Relaxed structures: CaCoTeO6

One point defect at a time was put into CaCoTeO6: O vacancy; Li interstitial. The perfect cell has 27 atoms. Its lattice was held, and the atoms relaxed.

CaCoTeO6 (P312), spin-polarized, relaxed in PBEsol:
{"group": "P312", "cell": {"a": 4.997, "c": 5.05}, "sites": [["Ca", "1a", 0, 0, 0], ["Co", "1d", "1/3", "2/3", 0.5], ["O", "6l", 0.0116, 0.3767, 0.71], ["Te", "1f", "2/3", "1/3", 0.5]]}

CaCoTeO6 (P312), spin-polarized, relaxed in r2SCAN+rVV10:
{"group": "P312", "cell": {"a": 4.992, "c": 5.024}, "sites": [["Ca", "1a", 0, 0, 0], ["Co", "1d", "1/3", "2/3", 0.5], ["O", "6l", 0.0086, 0.3712, 0.7076], ["Te", "1f", "2/3", "1/3", 0.5]]}

A neutral O vacancy in CaCoTeO6 (P312), 27-atom cell, spin-polarized, relaxed in r2SCAN:
26
Lattice="2.5003 -4.3306 -5.0659 -5.0005 0 -5.0659 2.5003 4.3306 -5.0659" pbc="T T T"
O -0.947 -1.58 -11.596
O 1.847 -0.045 -11.586
Ca -2.465 -4.291 -10.157
Ca 0.052 -0.214 -10.087
O -1.855 0.091 -8.791
O 0.765 1.593 -8.773
O -1.528 -2.703 -8.677
O 0.952 -1.55 -8.564
O 3.155 -0.043 -8.621
O -1.591 2.832 -8.639
Co -2.353 -1.371 -7.697
Te 2.286 1.411 -7.738
Te 0.043 -2.913 -7.57
Te -2.508 1.462 -7.621
Co -0.062 2.917 -7.609
Co 2.524 -1.439 -7.543
O -3.118 -0.048 -6.589
O -0.92 1.608 -6.558
O 1.575 2.717 -6.566
O 1.591 -2.675 -6.462
O -1.008 -1.657 -6.501
O 1.935 0.029 -6.477
Ca -0.017 0.036 -5.053
O -1.817 -0.018 -3.578
O 0.862 1.623 -3.561
O 0.985 -1.731 -3.488

A neutral O vacancy in CaCoTeO6 (P312), 27-atom cell, spin-polarized, relaxed in PBEsol:
26
Lattice="2.4986 -4.3278 -5.0495 -4.9973 0 -5.0495 2.4986 4.3278 -5.0495" pbc="T T T"
O 1.835 -0.061 -11.551
O -0.956 -1.572 -11.53
Ca -2.453 -4.281 -10.12
Ca 0.06 -0.204 -10.054
O -1.849 0.075 -8.761
O -1.541 -2.683 -8.665
O 0.778 1.6 -8.745
O 3.195 -0.058 -8.566
O -1.575 2.83 -8.627
O 0.957 -1.533 -8.54
Co -2.365 -1.365 -7.679
Te 2.316 1.418 -7.697
Te -2.515 1.478 -7.593
Co -0.043 2.903 -7.591
Te 0.037 -2.913 -7.545
Co 2.509 -1.427 -7.511
O -3.114 -0.068 -6.567
O -1.039 -1.656 -6.473
O 1.904 -0.006 -6.454
O -0.895 1.608 -6.539
O 1.55 2.735 -6.53
O 1.605 -2.69 -6.445
Ca -0.021 0.036 -5.035
O -1.824 -0.042 -3.581
O 0.992 -1.699 -3.522
O 0.838 1.616 -3.548

A neutral O vacancy in CaCoTeO6 (P312), 27-atom cell, spin-polarized, relaxed in r2SCAN+rVV10:
26
Lattice="2.4959 -4.3231 -5.0243 -4.9918 0 -5.0243 2.4959 4.3231 -5.0243" pbc="T T T"
O -0.947 -1.579 -11.492
O 1.847 -0.045 -11.481
Ca -2.462 -4.287 -10.076
Ca 0.045 -0.196 -10.013
O -1.854 0.086 -8.726
O 0.763 1.592 -8.707
O -1.531 -2.705 -8.61
O 3.156 -0.042 -8.556
O -1.587 2.825 -8.573
O 0.947 -1.54 -8.501
Te 2.287 1.411 -7.676
Co -2.354 -1.376 -7.632
Te -2.504 1.455 -7.556
Te 0.044 -2.908 -7.51
Co 2.52 -1.434 -7.481
Co -0.06 2.91 -7.545
O -3.117 -0.052 -6.525
O -0.916 1.601 -6.495
O 1.574 2.715 -6.503
O 1.588 -2.665 -6.401
O -1.009 -1.655 -6.439
O 1.938 0.03 -6.414
Ca -0.009 0.026 -5.012
O -1.811 -0.02 -3.556
O 0.981 -1.72 -3.477
O 0.858 1.62 -3.539

A neutral Li interstitial in CaCoTeO6 (P312), 27-atom cell, spin-polarized, relaxed in r2SCAN:
{"group": "R32", "cell": {"a": 8.661, "c": 15.198}, "sites": [["Ca", "9d", 0, 0.6509, 0], ["Co", "3b", 0, 0, 0.5], ["Co", "6c", 0, 0, 0.1686], ["Li", "3a", 0, 0, 0], ["O", "18f", 0.0836, 0.2053, 0.4307], ["O", "18f", 0.084, 0.2058, 0.7626], ["O", "18f", 0.086, 0.2034, 0.0955], ["Te", "9e", 0, 0.3345, 0.5]]}

A neutral Li interstitial in CaCoTeO6 (P312), 27-atom cell, spin-polarized, relaxed in PBEsol:
{"group": "R32", "cell": {"a": 8.656, "c": 15.149}, "sites": [["Ca", "9e", 0, 0.651, 0.5], ["Co", "3a", 0, 0, 0], ["Co", "6c", 0, 0, 0.3315], ["Li", "3b", 0, 0, 0.5], ["O", "18f", 0.0847, 0.2045, 0.2622], ["O", "18f", 0.0849, 0.2044, 0.9303], ["O", "18f", 0.0872, 0.2025, 0.5951], ["Te", "9d", 0, 0.3342, 0]]}

A neutral Li interstitial in CaCoTeO6 (P312), 27-atom cell, spin-polarized, relaxed in r2SCAN+rVV10:
{"group": "R32", "cell": {"a": 8.646, "c": 15.073}, "sites": [["Ca", "9d", 0, 0.6517, 0], ["Co", "3b", 0, 0, 0.5], ["Co", "6c", 0, 0, 0.169], ["Li", "3a", 0, 0, 0], ["O", "18f", 0.0834, 0.2049, 0.4302], ["O", "18f", 0.084, 0.206, 0.7618], ["O", "18f", 0.0867, 0.2035, 0.0953], ["Te", "9e", 0, 0.3344, 0.5]]}
